Relaxed point defects in HgCd5S12Li12 (P-42m)

Each is one defect in a periodic cell, named by the atoms that it adds and removes. Nearby atoms may have rearranged, and its site needn't be the most stable one. Unless it was free, the lattice is the bulk crystal's, which may come from another functional.

Hg in place of one S atom (Cd20Hg5Li48S47, charge -2), loosely relaxed in r2SCAN+rVV10:
120
Lattice="11.4426 0 0 0 11.4426 0 0 0 17.602" pbc="T T T"
Hg 5.649 5.657 0.078
Cd 8.757 8.758 0.095
S 9.806 4.46 1.425
S 7.2 7.198 1.419
S 4.467 9.799 1.425
S 10.242 10.245 1.434
S 4.132 4.133 1.487
S 7.181 1.424 1.583
S 1.425 7.179 1.584
Hg 1.447 1.447 2.187
Cd 5.641 2.786 3.046
Cd 2.788 5.643 3.045
Cd 11.404 8.708 3.014
Cd 8.707 11.403 3.013
Cd 11.126 3.134 3.072
Cd 8.467 5.814 3.072
Cd 5.819 8.463 3.073
Cd 3.15 11.117 3.08
S 7.108 4.282 4.628
S 4.284 7.106 4.629
S 10.005 7.169 4.628
S 7.17 10.003 4.628
S 4.369 1.404 4.761
S 9.91 1.429 4.752
S 1.405 4.365 4.758
S 1.433 9.908 4.752
Li 2.854 2.852 5.891
Li 5.699 5.697 5.911
Li 8.582 8.58 5.902
Li 11.426 11.424 5.884
Li 11.431 2.836 6.034
Li 8.522 2.859 5.953
Li 8.57 5.715 6.024
Li 11.42 5.758 5.956
Li 2.861 8.519 5.954
Li 5.716 8.569 6.024
Li 2.838 11.43 6.037
Li 5.761 11.418 5.959
Li 5.727 2.842 6.089
Li 2.843 5.724 6.087
Li 11.44 8.55 6.077
Li 8.551 11.437 6.077
S 1.42 1.42 7.404
S 4.288 4.287 7.424
S 9.991 4.291 7.406
S 7.14 7.14 7.387
S 4.292 9.99 7.407
S 9.996 9.995 7.418
S 7.143 1.42 7.466
S 1.422 7.14 7.465
Li 2.846 2.846 8.796
Li 11.436 2.85 8.795
Li 5.704 2.852 8.817
Li 8.58 2.854 8.818
Li 2.853 5.703 8.817
Li 5.715 5.715 8.795
Li 8.568 5.715 8.79
Li 11.43 5.704 8.815
Li 2.854 8.58 8.818
Li 5.715 8.568 8.791
Li 8.569 8.569 8.79
Li 11.433 8.583 8.812
Li 2.85 11.435 8.796
Li 5.704 11.429 8.816
Li 8.584 11.432 8.813
Li 11.437 11.437 8.794
S 4.266 1.418 10.212
S 10.021 1.429 10.211
S 1.418 4.266 10.211
S 7.143 4.293 10.201
S 4.292 7.144 10.201
S 9.993 7.143 10.196
S 1.429 10.022 10.212
S 7.142 9.993 10.197
Li 5.704 2.855 11.527
Li 2.854 5.705 11.526
Li 11.431 8.584 11.524
Li 8.583 11.432 11.524
Li 2.846 0.002 11.581
Li 0 2.848 11.58
Li 8.564 5.724 11.55
Li 5.722 8.566 11.551
Li 0.006 0.008 11.72
Li 2.842 2.843 11.724
Li 8.582 2.864 11.685
Li 5.716 5.718 11.684
Li 11.424 5.711 11.673
Li 2.863 8.583 11.685
Li 8.566 8.568 11.684
Li 5.709 11.425 11.674
S 7.14 1.42 12.879
S 4.292 4.294 12.932
S 9.981 4.32 12.944
S 1.419 7.142 12.88
S 4.317 9.983 12.946
S 9.996 9.997 12.91
S 1.425 1.426 13.017
S 7.139 7.141 12.952
Cd 5.786 2.884 14.503
Cd 2.885 5.789 14.502
Cd 11.403 8.529 14.504
Cd 8.525 11.4 14.503
Cd 11.374 2.896 14.586
Cd 8.552 5.731 14.593
Cd 5.73 8.554 14.595
Cd 2.891 11.376 14.588
S 4.385 1.414 15.976
S 9.892 1.44 15.966
S 1.415 4.391 15.975
S 1.428 9.908 15.973
S 7.119 4.293 16.072
S 4.286 7.123 16.073
S 9.961 7.206 16.056
S 7.204 9.965 16.061
Hg 0.779 0.805 17.088
Cd 2.73 2.732 17.418
Hg 5.769 0.021 17.593
Cd 8.561 2.81 17.58
Hg 0.018 5.776 17.59
Cd 2.803 8.57 17.581

Hg in place of one S atom (Cd20Hg5Li48S47, charge +1, atomic moments summing to 0.5 μB), loosely relaxed in r2SCAN+rVV10:
120
Lattice="11.4426 0 0 0 11.4426 0 0 0 17.602" pbc="T T T"
Cd 8.545 2.889 0.016
Cd 2.887 8.542 0.015
Cd 8.563 8.564 0.013
S 7.16 1.442 1.543
S 9.897 4.422 1.474
S 1.441 7.161 1.544
S 7.158 7.16 1.517
S 4.425 9.897 1.467
Hg 1.404 1.408 1.588
S 4.277 4.28 1.568
S 10.003 10.006 1.567
Cd 8.568 0.033 3.077
Cd 5.727 2.842 3.07
Cd 11.243 3.072 3.095
Cd 2.837 5.725 3.073
Cd 8.529 5.769 3.083
Cd 5.767 8.53 3.081
Cd 0.028 8.567 3.073
Cd 3.085 11.229 3.095
S 4.288 1.43 4.647
S 7.15 4.285 4.641
S 4.283 7.154 4.64
S 10.017 7.155 4.636
S 1.43 10.019 4.645
S 7.151 10.019 4.635
S 10.009 1.433 4.656
S 1.428 4.299 4.658
Li 0 0.005 5.937
Li 5.725 0.003 5.937
Li 2.856 2.86 5.935
Li 8.576 2.858 5.94
Li 0.001 5.729 5.941
Li 5.719 5.722 5.917
Li 2.856 8.58 5.937
Li 8.581 8.584 5.916
Li 2.849 0.013 6.087
Li 0.01 2.852 6.086
Li 5.731 2.867 6.078
Li 2.866 5.735 6.08
Li 8.583 5.72 6.068
Li 5.718 8.584 6.067
Li 11.435 8.573 6.078
Li 8.569 11.436 6.079
S 1.429 1.431 7.409
S 7.149 1.429 7.405
S 4.289 4.289 7.395
S 10.013 4.29 7.396
S 1.429 7.154 7.405
S 7.151 7.153 7.388
S 4.288 10.015 7.394
S 10.013 10.013 7.395
Li 2.86 -0.001 8.811
Li 8.582 -0.001 8.806
Li 2.861 2.861 8.809
Li 5.719 2.86 8.807
Li 8.58 2.862 8.808
Li 11.441 2.861 8.81
Li 2.86 5.72 8.806
Li 5.722 5.722 8.799
Li 8.58 5.722 8.803
Li 11.44 5.721 8.809
Li 2.862 8.583 8.808
Li 5.721 8.58 8.802
Li 8.579 8.58 8.801
Li 11.441 8.583 8.807
Li 5.72 11.441 8.809
Li 11.441 11.441 8.809
S 4.288 1.428 10.213
S 10.012 1.432 10.211
S 1.427 4.289 10.212
S 7.15 4.293 10.21
S 4.292 7.15 10.209
S 10.008 7.152 10.211
S 1.431 10.013 10.212
S 7.151 10.009 10.21
Li 5.717 2.862 11.526
Li 11.435 2.865 11.532
Li 2.863 5.716 11.525
Li 8.576 5.725 11.537
Li 5.724 8.577 11.537
Li 11.44 8.584 11.524
Li 2.865 11.435 11.532
Li 8.584 11.44 11.524
Li 0 0.001 11.682
Li 2.857 2.858 11.686
Li 8.582 2.865 11.686
Li 5.719 5.72 11.692
Li 11.435 5.718 11.685
Li 2.865 8.581 11.687
Li 8.582 8.583 11.696
Li 5.719 11.436 11.686
S 7.15 1.429 12.949
S 1.43 7.146 12.948
S 1.426 1.428 12.966
S 4.283 4.283 12.967
S 10.008 4.292 12.977
S 7.149 7.149 12.971
S 4.293 10.008 12.975
S 10.021 10.022 12.968
Cd 2.863 0.009 14.518
Cd 8.561 0.003 14.516
Cd 5.727 2.848 14.518
Cd 0.008 2.863 14.521
Cd 2.846 5.723 14.521
Cd 0 8.556 14.511
Cd 8.57 5.722 14.555
Cd 5.721 8.571 14.554
S 1.493 9.955 16.045
S 4.304 1.405 16.059
S 9.967 1.489 16.058
S 1.406 4.296 16.07
S 7.14 4.264 16.053
S 4.264 7.139 16.053
S 9.984 7.201 16.054
S 7.201 9.983 16.053
Hg 11.155 11.139 17.298
Cd 3.086 3.077 17.395
Hg 5.742 5.743 17.582
Hg 11.427 5.801 17.588
Hg 5.804 11.433 17.583

Hg in place of one S atom (Cd20Hg5Li48S47, charge -1, atomic moments summing to 0.5 μB), relaxed in r2SCAN+rVV10:
120
Lattice="11.4426 0 0 0 11.4426 0 0 0 17.602" pbc="T T T"
Hg 5.641 5.646 0.059
Cd 8.748 8.748 0.1
S 9.886 4.409 1.441
S 7.184 7.182 1.432
S 4.411 9.883 1.441
S 10.252 10.253 1.424
S 4.122 4.123 1.476
S 7.175 1.43 1.581
S 1.429 7.176 1.581
Hg 1.431 1.426 2.163
Cd 5.654 2.813 3.033
Cd 2.812 5.656 3.033
Cd 8.504 5.779 3.03
Cd 5.782 8.501 3.03
Cd 11.381 8.682 3.005
Cd 8.68 11.381 3.004
Cd 11.108 3.155 3.202
Cd 3.161 11.105 3.205
S 7.12 4.282 4.605
S 4.282 7.119 4.606
S 10.003 7.15 4.614
S 7.151 10.001 4.614
S 4.353 1.406 4.737
S 9.922 1.429 4.733
S 1.407 4.351 4.735
S 1.43 9.92 4.734
Li 2.848 2.847 5.908
Li 5.704 5.703 5.898
Li 8.575 8.574 5.894
Li 11.431 11.43 5.902
Li 8.525 2.861 5.955
Li 8.568 5.715 6.025
Li 11.419 5.751 5.96
Li 2.862 8.523 5.956
Li 5.716 8.567 6.025
Li 5.753 11.418 5.961
Li 5.731 2.849 6.079
Li 11.431 2.835 6.088
Li 2.85 5.729 6.079
Li 11.432 8.543 6.072
Li 2.836 11.43 6.089
Li 8.545 11.431 6.071
S 1.421 1.421 7.411
S 7.141 1.421 7.445
S 4.286 4.285 7.404
S 9.991 4.29 7.403
S 1.422 7.139 7.445
S 7.139 7.139 7.378
S 4.29 9.99 7.404
S 9.997 9.996 7.399
Li 2.85 2.85 8.804
Li 5.705 2.853 8.812
Li 8.576 2.853 8.818
Li 11.434 2.852 8.813
Li 2.854 5.704 8.812
Li 5.714 5.714 8.79
Li 8.566 5.717 8.791
Li 11.43 5.708 8.816
Li 2.854 8.576 8.818
Li 5.718 8.566 8.791
Li 8.57 8.57 8.785
Li 11.432 8.582 8.808
Li 2.853 11.434 8.814
Li 5.708 11.43 8.816
Li 8.582 11.432 8.808
Li 11.434 11.433 8.802
S 4.271 1.42 10.211
S 10.017 1.427 10.21
S 1.42 4.272 10.211
S 7.14 4.292 10.198
S 4.291 7.14 10.198
S 9.994 7.146 10.193
S 1.426 10.017 10.21
S 7.146 9.995 10.193
Li 5.707 2.855 11.527
Li 2.855 5.708 11.527
Li 8.563 5.726 11.541
Li 5.724 8.564 11.542
Li 11.43 8.584 11.525
Li 8.582 11.431 11.525
Li 2.848 0.001 11.57
Li 0 2.849 11.569
Li 0.003 0.005 11.717
Li 2.846 2.847 11.721
Li 8.578 2.863 11.681
Li 5.716 5.717 11.683
Li 11.426 5.716 11.673
Li 2.862 8.579 11.681
Li 8.568 8.569 11.683
Li 5.715 11.427 11.674
S 7.144 1.42 12.898
S 4.293 4.294 12.946
S 9.979 4.321 12.94
S 1.419 7.146 12.898
S 4.319 9.981 12.942
S 9.996 9.997 12.926
S 1.426 1.427 13.013
S 7.14 7.142 12.961
Cd 5.789 2.889 14.508
Cd 2.889 5.792 14.507
Cd 11.402 8.532 14.514
Cd 8.53 11.401 14.514
Cd 11.366 2.897 14.567
Cd 8.559 5.726 14.584
Cd 5.725 8.562 14.585
Cd 2.894 11.366 14.569
S 4.389 1.411 15.973
S 9.89 1.437 15.977
S 1.41 4.392 15.973
S 1.43 9.897 15.981
S 7.141 4.287 16.09
S 4.284 7.146 16.09
S 9.954 7.195 16.073
S 7.193 9.956 16.075
Hg 0.779 0.792 17.095
Cd 2.737 2.74 17.393
Hg 5.791 0.031 17.576
Cd 8.577 2.812 17.586
Hg 0.029 5.795 17.575
Cd 2.806 8.582 17.586

Hg in place of one Li atom (Cd20Hg5Li47S48, charge +1), loosely relaxed in r2SCAN+rVV10:
120
Lattice="11.4426 0 0 0 11.4426 0 0 0 17.602" pbc="T T T"
Cd 2.862 2.861 0.006
Cd 8.582 8.581 0.018
S 1.433 1.436 1.528
S 7.185 1.41 1.512
S 4.282 4.287 1.528
S 9.982 4.303 1.512
S 1.415 7.181 1.512
S 7.153 7.157 1.54
S 4.307 9.98 1.514
S 10.006 10.009 1.54
Cd 11.338 2.795 2.957
Cd 5.82 2.923 2.958
Cd 8.59 5.738 3.038
Cd 2.927 5.82 2.958
Cd 5.737 8.59 3.038
Cd 11.421 8.571 3.038
Cd 2.798 11.34 2.958
Cd 8.572 11.421 3.038
S 4.436 1.282 4.509
S 1.28 4.439 4.506
S 10.004 1.425 4.638
S 7.157 4.293 4.639
S 10.014 7.148 4.644
S 4.293 7.157 4.639
S 1.426 10.004 4.638
S 7.148 10.014 4.642
Hg 2.86 2.857 5.647
Li 8.581 2.859 5.919
Li 5.745 5.745 5.899
Li 2.859 8.58 5.918
Li 8.581 8.581 5.916
Li 11.415 11.416 5.897
Li 5.784 2.853 6.042
Li 11.378 2.865 6.041
Li 2.853 5.783 6.041
Li 11.399 5.763 6.002
Li 2.865 11.376 6.042
Li 5.762 11.399 6
Li 8.581 5.724 6.058
Li 5.724 8.581 6.057
Li 11.438 8.58 6.058
Li 8.579 11.437 6.057
S 1.403 1.403 7.401
S 7.151 1.429 7.403
S 4.316 4.315 7.401
S 10.01 4.29 7.403
S 1.43 7.151 7.403
S 7.152 7.152 7.394
S 4.29 10.01 7.403
S 10.009 10.01 7.394
Li 5.739 2.847 8.827
Li 2.86 2.859 8.824
Li 8.58 2.86 8.819
Li 11.423 2.873 8.827
Li 2.847 5.739 8.827
Li 8.587 5.724 8.814
Li 11.44 5.722 8.834
Li 5.764 5.764 8.849
Li 2.86 8.581 8.82
Li 5.723 8.587 8.814
Li 8.581 8.581 8.812
Li 11.438 8.575 8.813
Li 2.872 11.423 8.827
Li 5.721 11.44 8.833
Li 8.575 11.439 8.813
Li 11.397 11.397 8.849
S 4.285 1.434 10.207
S 10.012 1.429 10.213
S 1.434 4.286 10.208
S 7.149 4.291 10.214
S 4.291 7.149 10.214
S 10.011 7.151 10.214
S 1.428 10.013 10.213
S 7.15 10.012 10.214
Li 2.859 0 11.559
Li 0.001 2.858 11.56
Li 5.718 2.861 11.56
Li 2.861 5.719 11.56
Li 8.582 5.722 11.556
Li 5.723 8.581 11.556
Li 11.44 8.58 11.555
Li 8.58 11.44 11.555
Li 0 0 11.72
Li 2.86 2.86 11.715
Li 8.58 2.86 11.715
Li 5.719 5.719 11.721
Li 11.44 5.722 11.712
Li 2.86 8.581 11.715
Li 8.581 8.581 11.708
Li 5.722 11.441 11.712
S 1.431 1.431 12.977
S 7.149 1.428 12.977
S 4.288 4.288 12.978
S 10.013 4.291 12.977
S 1.428 7.149 12.977
S 7.152 7.151 12.976
S 4.292 10.013 12.977
S 10.011 10.012 12.976
Cd 2.862 0.001 14.562
Cd 0 2.86 14.563
Cd 5.718 2.858 14.563
Cd 2.857 5.717 14.563
Cd 8.583 5.724 14.563
Cd 5.724 8.581 14.563
Cd 11.437 8.58 14.562
Cd 8.579 11.436 14.563
S 9.993 1.448 16.074
S 4.264 1.456 16.079
S 1.456 4.261 16.08
S 7.168 4.272 16.07
S 4.271 7.166 16.072
S 9.984 7.18 16.079
S 1.447 9.994 16.071
S 7.179 9.982 16.081
Hg 0 5.719 17.549
Cd 8.582 2.86 17.586
Hg 5.735 5.735 17.558
Cd 2.862 8.581 17.586
Hg 5.72 11.441 17.55
Hg 11.426 11.427 17.557

Cd in place of one S atom (Cd21Hg4Li48S47, charge +2), relaxed in r2SCAN+rVV10:
120
Lattice="11.4426 0 0 0 11.4426 0 0 0 17.602" pbc="T T T"
Hg 0.706 0.706 0.231
S 9.947 4.405 1.381
S 4.404 9.948 1.38
S 7.163 1.488 1.51
S 4.244 4.244 1.521
S 1.489 7.163 1.51
S 7.181 7.181 1.473
S 10.055 10.055 1.561
Cd 0.254 0.255 2.847
Cd 11.268 8.329 2.935
Cd 8.329 11.268 2.935
Cd 5.723 2.88 3.027
Cd 2.88 5.723 3.027
Cd 8.494 5.709 3.012
Cd 5.708 8.495 3.012
Cd 11.223 3.303 3.098
Cd 3.301 11.225 3.096
S 10.06 1.402 4.493
S 1.403 10.061 4.492
S 4.26 1.454 4.626
S 1.454 4.261 4.627
S 7.151 4.26 4.623
S 4.26 7.151 4.623
S 9.973 7.069 4.652
S 7.068 9.973 4.653
Li 8.58 2.844 5.926
Li 5.71 5.71 5.91
Li 11.441 5.69 5.945
Li 8.537 8.537 5.916
Li 2.844 8.58 5.926
Li 5.689 11.441 5.945
Li 2.85 2.85 5.965
Li 11.375 8.535 6.035
Li 8.535 11.375 6.036
Li 11.435 11.435 6.02
Li 2.84 0.026 6.081
Li 0.027 2.84 6.082
Li 5.736 2.868 6.069
Li 2.869 5.736 6.069
Li 8.549 5.676 6.079
Li 5.676 8.549 6.08
S 1.418 1.418 7.398
S 7.161 1.414 7.352
S 4.277 4.277 7.373
S 10.012 4.254 7.369
S 7.133 7.133 7.385
S 1.414 7.162 7.353
S 4.254 10.012 7.369
S 10.003 10.003 7.354
Li 8.576 2.847 8.816
Li 2.86 2.86 8.835
Li 5.719 2.852 8.811
Li 11.433 2.855 8.828
Li 2.851 5.719 8.811
Li 5.71 5.71 8.814
Li 8.573 5.708 8.814
Li 11.432 5.716 8.816
Li 2.847 8.576 8.817
Li 5.708 8.573 8.814
Li 8.567 8.567 8.812
Li 11.435 8.578 8.807
Li 2.855 11.433 8.828
Li 5.716 11.432 8.816
Li 8.577 11.435 8.807
Li 11.43 11.43 8.842
S 4.298 1.424 10.214
S 10.004 1.426 10.21
S 1.423 4.298 10.213
S 7.146 4.278 10.207
S 4.278 7.146 10.207
S 10.007 7.145 10.205
S 1.425 10.004 10.21
S 7.145 10.007 10.205
Li 11.439 2.863 11.548
Li 8.572 5.716 11.549
Li 5.715 8.573 11.549
Li 2.863 11.439 11.549
Li 5.73 2.85 11.556
Li 2.849 5.73 11.556
Li 11.437 8.578 11.551
Li 8.577 11.438 11.551
Li 0.004 0.005 11.698
Li 2.859 2.859 11.711
Li 8.578 2.855 11.711
Li 5.714 5.715 11.703
Li 11.437 5.733 11.728
Li 2.855 8.578 11.712
Li 8.576 8.576 11.712
Li 5.733 11.437 11.729
S 1.428 1.429 12.973
S 7.181 1.417 13.021
S 4.286 4.286 12.982
S 10.002 4.291 12.986
S 7.142 7.142 12.984
S 1.417 7.18 13.02
S 4.291 10.002 12.986
S 10.02 10.021 12.956
Cd 5.709 2.849 14.541
Cd 11.364 2.8 14.529
Cd 2.849 5.709 14.542
Cd 2.799 11.365 14.53
Cd 8.689 0.025 14.577
Cd 8.562 5.709 14.559
Cd 5.709 8.563 14.559
Cd 0.024 8.688 14.577
S 4.249 1.394 16.038
S 1.394 4.249 16.039
S 9.998 7.211 16.025
S 7.212 9.998 16.024
S 7.157 4.246 16.077
S 4.246 7.157 16.077
S 10.168 1.336 16.184
S 1.334 10.168 16.184
Hg 5.856 0.082 17.464
Cd 8.648 2.797 17.496
Cd 2.955 2.955 17.457
Hg 0.083 5.856 17.465
Cd 2.796 8.648 17.495
Hg 5.725 5.725 17.551
Cd 8.632 8.632 17.57

Cd in place of one S atom (Cd21Hg4Li48S47, charge +4), relaxed in r2SCAN+rVV10:
120
Lattice="11.4426 0 0 0 11.4426 0 0 0 17.602" pbc="T T T"
Cd 8.485 2.935 0.118
Cd 2.937 8.483 0.117
S 9.985 4.445 1.421
S 4.445 9.985 1.421
S 7.045 1.474 1.533
S 1.475 7.046 1.534
S 7.197 7.197 1.501
S 10.131 10.13 1.45
S 4.348 4.347 1.587
Cd 11.194 8.202 2.828
Cd 8.201 11.192 2.826
Cd 8.457 5.714 3.049
Cd 5.714 8.456 3.05
Cd 5.706 2.892 3.108
Cd 2.895 5.707 3.109
Cd 11.402 11.404 3.177
Cd 11.068 3.488 3.325
Cd 3.488 11.071 3.325
S 10.019 1.471 4.537
S 1.47 10.02 4.536
S 9.98 7.092 4.645
S 7.091 9.98 4.645
S 4.273 1.481 4.687
S 1.481 4.274 4.687
S 7.174 4.268 4.651
S 4.267 7.174 4.652
Li 5.725 5.726 5.94
Li 8.561 8.562 5.947
Li 5.725 0.029 5.995
Li 2.866 2.867 6.035
Li 8.562 2.883 6.03
Li 0.028 5.726 5.995
Li 2.882 8.563 6.029
Li 0.033 0.034 6.148
Li 5.752 2.882 6.122
Li 8.558 5.696 6.108
Li 2.882 5.752 6.122
Li 11.408 8.542 6.054
Li 5.696 8.558 6.108
Li 8.541 11.409 6.054
Li 2.86 0.065 6.161
Li 0.064 2.861 6.161
S 10.024 10.025 7.348
S 1.437 1.438 7.448
S 7.178 1.431 7.384
S 4.298 4.299 7.392
S 10.028 4.282 7.38
S 1.43 7.179 7.384
S 7.155 7.156 7.383
S 4.281 10.029 7.38
Li 5.733 0.008 8.832
Li 8.596 0.008 8.809
Li 5.73 2.87 8.827
Li 8.59 2.867 8.847
Li 0.007 5.734 8.832
Li 2.87 5.731 8.827
Li 5.73 5.731 8.821
Li 8.585 5.732 8.82
Li 0.007 8.597 8.809
Li 2.867 8.591 8.847
Li 5.732 8.586 8.82
Li 8.584 8.585 8.815
Li 0.004 0.004 8.886
Li 2.874 0.001 8.854
Li 0.001 2.875 8.854
Li 2.88 2.881 8.861
S 4.296 1.436 10.218
S 10.018 1.437 10.223
S 1.436 4.297 10.218
S 7.158 4.303 10.209
S 4.302 7.159 10.209
S 10.017 7.168 10.202
S 1.436 10.018 10.224
S 7.167 10.018 10.202
Li 2.871 0.002 11.531
Li 8.588 0.008 11.509
Li 0.002 2.871 11.531
Li 5.713 2.883 11.518
Li 2.883 5.713 11.518
Li 8.578 5.747 11.524
Li 0.008 8.588 11.51
Li 5.746 8.579 11.524
Li 0.005 0.006 11.703
Li 5.726 0.003 11.67
Li 2.859 2.86 11.719
Li 8.582 2.883 11.689
Li 0.003 5.727 11.67
Li 5.73 5.73 11.7
Li 2.883 8.583 11.689
Li 8.595 8.596 11.701
S 7.139 1.446 12.934
S 1.447 7.139 12.934
S 1.418 1.418 13.005
S 4.296 4.296 12.983
S 10.009 4.322 12.963
S 7.161 7.161 12.985
S 4.322 10.009 12.963
S 10.034 10.034 13.003
Cd 5.723 2.845 14.497
Cd 11.405 2.878 14.471
Cd 2.846 5.721 14.498
Cd 8.547 5.695 14.526
Cd 5.694 8.547 14.526
Cd 11.432 8.493 14.452
Cd 2.878 11.403 14.471
Cd 8.492 11.432 14.452
S 4.219 1.426 16.03
S 9.813 1.586 16.032
S 1.426 4.22 16.031
S 9.985 7.179 16.037
S 1.584 9.811 16.033
S 7.18 9.983 16.036
S 7.144 4.246 16.065
S 4.247 7.142 16.065
Hg 11.358 11.357 16.58
Cd 3.232 3.232 17.35
Hg 5.808 0.096 17.389
Hg 0.098 5.808 17.391
Hg 5.79 5.789 17.498
Cd 8.56 8.559 17.522

Cd in place of one S atom (Cd21Hg4Li48S47, charge -2), loosely relaxed in r2SCAN+rVV10:
120
Lattice="11.4426 0 0 0 11.4426 0 0 0 17.602" pbc="T T T"
Hg 5.773 0.011 0.005
Cd 8.579 2.832 0.008
Hg 0.006 5.783 0.003
Cd 2.825 8.59 0.009
Hg 5.648 5.66 0.097
Cd 8.767 8.77 0.105
S 7.21 7.203 1.424
S 10.263 10.264 1.449
S 4.124 4.125 1.486
S 9.819 4.473 1.459
S 4.488 9.804 1.457
S 7.186 1.43 1.584
S 1.428 7.188 1.583
Cd 1.203 1.196 1.979
Cd 5.65 2.795 3.04
Cd 11.222 3.09 3.026
Cd 2.796 5.653 3.039
Cd 11.427 8.717 3.031
Cd 3.115 11.207 3.032
Cd 8.714 11.426 3.029
Cd 8.472 5.821 3.084
Cd 5.831 8.462 3.087
S 7.104 4.287 4.632
S 4.289 7.103 4.633
S 10.006 7.179 4.636
S 7.18 10.005 4.637
S 4.365 1.404 4.746
S 1.405 4.361 4.742
S 9.909 1.434 4.768
S 1.437 9.907 4.769
Li 2.85 2.849 5.883
Li 5.697 5.696 5.917
Li 11.42 5.756 5.948
Li 8.587 8.586 5.912
Li 11.424 11.422 5.885
Li 11.427 2.839 6.021
Li 8.519 2.862 5.952
Li 8.572 5.718 6.027
Li 2.863 8.517 5.954
Li 5.719 8.571 6.028
Li 2.84 11.426 6.023
Li 5.759 11.419 5.951
Li 8.557 0 6.085
Li 5.72 2.84 6.084
Li 2.841 5.717 6.083
Li 0.002 8.555 6.085
S 1.422 1.421 7.401
S 4.286 4.285 7.425
S 9.989 4.294 7.407
S 7.141 7.14 7.39
S 4.295 9.988 7.408
S 9.995 9.994 7.428
S 7.137 1.422 7.467
S 1.424 7.135 7.467
Li 2.844 2.844 8.795
Li 11.435 2.849 8.79
Li 5.703 2.852 8.819
Li 8.578 2.855 8.818
Li 2.853 5.702 8.819
Li 5.714 5.714 8.797
Li 8.568 5.715 8.792
Li 11.429 5.703 8.814
Li 2.855 8.578 8.818
Li 5.716 8.568 8.793
Li 8.57 8.57 8.793
Li 11.434 8.581 8.814
Li 2.85 11.435 8.791
Li 5.703 11.429 8.815
Li 8.582 11.433 8.814
Li 11.438 11.438 8.794
S 4.264 1.418 10.215
S 10.02 1.431 10.216
S 1.418 4.265 10.215
S 7.141 4.294 10.207
S 4.294 7.141 10.207
S 9.993 7.144 10.2
S 1.431 10.021 10.216
S 7.143 9.993 10.201
Li 5.7 2.856 11.532
Li 2.855 5.701 11.532
Li 11.434 8.584 11.524
Li 8.583 11.435 11.524
Li 2.849 0.001 11.579
Li 11.441 2.851 11.578
Li 8.562 5.729 11.552
Li 5.726 8.564 11.553
Li 0.007 0.009 11.722
Li 2.843 2.845 11.727
Li 8.579 2.867 11.689
Li 5.716 5.717 11.693
Li 11.425 5.713 11.67
Li 2.866 8.581 11.689
Li 8.568 8.569 11.687
Li 5.71 11.426 11.671
S 7.134 1.422 12.883
S 4.292 4.292 12.947
S 9.977 4.332 12.944
S 1.421 7.136 12.884
S 4.328 9.979 12.947
S 9.998 9.998 12.913
S 1.427 1.428 13.018
S 7.141 7.143 12.961
Cd 5.789 2.883 14.519
Cd 2.885 5.792 14.517
Cd 11.398 8.515 14.498
Cd 8.512 11.393 14.496
Cd 11.386 2.933 14.574
Cd 8.55 5.733 14.605
Cd 5.734 8.553 14.605
Cd 2.924 11.385 14.579
S 9.855 1.469 15.935
S 1.452 9.871 15.948
S 4.391 1.426 16
S 1.423 4.4 15.998
S 7.129 4.29 16.088
S 4.284 7.138 16.088
S 9.959 7.212 16.064
S 7.208 9.963 16.067
Hg 0.769 0.799 16.915
Cd 2.695 2.7 17.457
